Relaxed structures: AgMg(110) on Ti2N(111) (anti-rutile structure)

The metal film is strained to fit the substrate, and the learned potential PET-MAD placed it. DFT then relaxed the substrate's upper half and the film's two nearest planes, with the rest of the film rigid.

The strained film alone (24 Ag and 24 Mg atoms), relaxed in r2SCAN+rVV10:
48
Lattice="5.7764 0 0 -1.0442 16.6705 0 0 0 27.3967" pbc="T T F"
Mg 3.762 0.348 14.887
Mg 5.472 3.183 14.899
Mg 1.529 5.925 14.881
Mg 3.225 8.731 14.88
Mg 5.052 11.46 14.852
Mg 0.945 14.285 14.901
Ag 0.874 0.452 15.019
Ag 2.593 3.07 15.034
Ag 4.429 5.996 15.009
Ag 0.341 8.65 15.048
Ag 2.171 11.575 15.025
Ag 3.821 14.207 15.032
Ag 4.591 1.782 17.214
Ag 0.575 4.56 17.2
Mg 3.463 4.565 17.21
Ag 2.322 7.35 17.202
Mg 1.216 10.13 17.209
Ag 4.101 10.106 17.218
Ag 0.069 12.877 17.205
Ag 1.825 15.676 17.221
Mg 4.715 15.669 17.218
Mg 1.708 1.778 17.275
Mg 5.213 7.332 17.275
Mg 2.96 12.901 17.279
Ag 0.847 0.395 19.513
Mg 3.735 0.395 19.513
Ag 2.599 3.174 19.513
Mg 5.487 3.174 19.513
Mg 1.462 5.952 19.513
Ag 4.35 5.952 19.513
Ag 0.325 8.731 19.513
Mg 3.213 8.731 19.513
Ag 2.077 11.509 19.513
Mg 4.965 11.509 19.513
Mg 0.94 14.287 19.513
Ag 3.828 14.287 19.513
Mg 1.723 1.785 21.838
Ag 4.611 1.785 21.838
Ag 0.586 4.563 21.838
Mg 3.474 4.563 21.838
Ag 2.338 7.341 21.838
Mg 5.226 7.341 21.838
Mg 1.201 10.12 21.838
Ag 4.089 10.12 21.838
Ag 0.064 12.898 21.838
Mg 2.952 12.898 21.838
Ag 1.816 15.677 21.838
Mg 4.704 15.677 21.838

The substrate's slab alone (24 N and 48 Ti atoms), relaxed in r2SCAN+rVV10:
72
Lattice="5.7764 0 0 -1.0442 16.6705 0 0 0 27.3967" pbc="T T F"
N 1.325 1.003 5.5
N 2.903 6.56 5.5
N 4.48 12.117 5.5
Ti 2.951 2.21 5.558
Ti 4.528 7.767 5.558
Ti 0.329 13.324 5.558
Ti 0.097 2.614 5.78
Ti 4.093 4.924 5.756
Ti 1.674 8.171 5.78
Ti -0.106 10.481 5.756
Ti 3.251 13.728 5.78
Ti 1.471 16.038 5.756
Ti 1.266 5.348 5.914
Ti 2.843 10.905 5.914
Ti 4.42 16.462 5.914
N 4.2 3.179 6.795
N 0.001 8.736 6.795
N 1.578 14.293 6.795
Ti 1.386 1.049 7.737
Ti 2.963 6.606 7.737
Ti 4.54 12.163 7.737
Ti 4.272 1.461 7.94
Ti 2.549 3.717 7.915
N 1.295 5.35 7.95
Ti 0.073 7.018 7.94
Ti 4.126 9.274 7.915
N 2.872 10.907 7.95
Ti 1.65 12.575 7.94
Ti -0.073 14.831 7.915
N 4.45 16.464 7.95
Ti 5.421 4.132 8.15
Ti 1.222 9.689 8.15
Ti 2.799 15.246 8.15
N 2.622 1.981 9.091
N 4.199 7.538 9.091
N 0 13.095 9.091
Ti 1.422 5.349 10.008
Ti 2.999 10.905 10.008
Ti 4.577 16.462 10.008
Ti 0.918 2.488 10.159
N -0.259 4.174 10.229
Ti 2.495 8.045 10.159
N 1.319 9.73 10.229
Ti 4.073 13.601 10.159
N 2.896 15.287 10.229
Ti 2.734 0.312 10.333
Ti 4.312 5.869 10.333
Ti 0.113 11.425 10.333
Ti 3.797 3.015 10.402
Ti -0.402 8.572 10.402
Ti 1.176 14.128 10.402
N 0.916 0.871 11.376
N 2.494 6.428 11.376
N 4.071 11.985 11.376
Ti 4.879 1.288 12.313
Ti -0.188 4.096 12.278
Ti 0.68 6.845 12.313
Ti 1.39 9.653 12.278
Ti 2.257 12.402 12.313
Ti 2.967 15.21 12.278
Ti 2.891 4.781 12.496
Ti 4.468 10.338 12.496
Ti 0.269 15.895 12.496
Ti 2.164 1.947 12.594
N 3.877 3.029 12.611
Ti 3.742 7.504 12.594
N -0.322 8.586 12.611
Ti -0.457 13.061 12.594
N 1.256 14.143 12.611
N 3.144 0.238 12.673
N 4.721 5.795 12.673
N 0.522 11.352 12.673

The strained film alone (24 Ag and 24 Mg atoms), relaxed in r2SCAN+rVV10:
48
Lattice="5.7764 0 0 -1.0442 16.6705 0 0 0 27.3967" pbc="T T F"
Mg 5.272 2.44 14.903
Mg 1.247 5.218 14.903
Mg 2.999 7.997 14.903
Mg 4.75 10.775 14.903
Mg 0.725 13.554 14.903
Mg 2.477 16.332 14.903
Ag 2.386 2.44 15.052
Ag 4.138 5.218 15.052
Ag 0.113 7.997 15.052
Ag 1.864 10.775 15.052
Ag 3.616 13.554 15.052
Ag -0.409 16.332 15.052
Ag 4.4 1.047 17.224
Ag 0.375 3.825 17.224
Ag 2.126 6.604 17.224
Ag 3.878 9.382 17.224
Ag -0.147 12.161 17.224
Ag 1.604 14.939 17.224
Mg 1.512 1.048 17.28
Mg 3.264 3.826 17.28
Mg 5.015 6.605 17.28
Mg 0.99 9.383 17.28
Mg 2.742 12.162 17.28
Mg 4.493 14.94 17.28
Ag 2.389 2.437 19.568
Mg 5.277 2.437 19.568
Mg 1.252 5.215 19.568
Ag 4.14 5.215 19.568
Ag 0.115 7.993 19.568
Mg 3.003 7.993 19.568
Ag 1.867 10.772 19.568
Mg 4.755 10.772 19.568
Mg 0.73 13.55 19.568
Ag 3.618 13.55 19.568
Ag -0.407 16.329 19.568
Mg 2.481 16.329 19.568
Mg 1.513 1.047 21.893
Ag 4.401 1.047 21.893
Ag 0.376 3.826 21.893
Mg 3.265 3.826 21.893
Ag 2.128 6.604 21.893
Mg 5.016 6.604 21.893
Mg 0.991 9.383 21.893
Ag 3.879 9.383 21.893
Ag -0.146 12.161 21.893
Mg 2.743 12.161 21.893
Ag 1.606 14.94 21.893
Mg 4.494 14.94 21.893
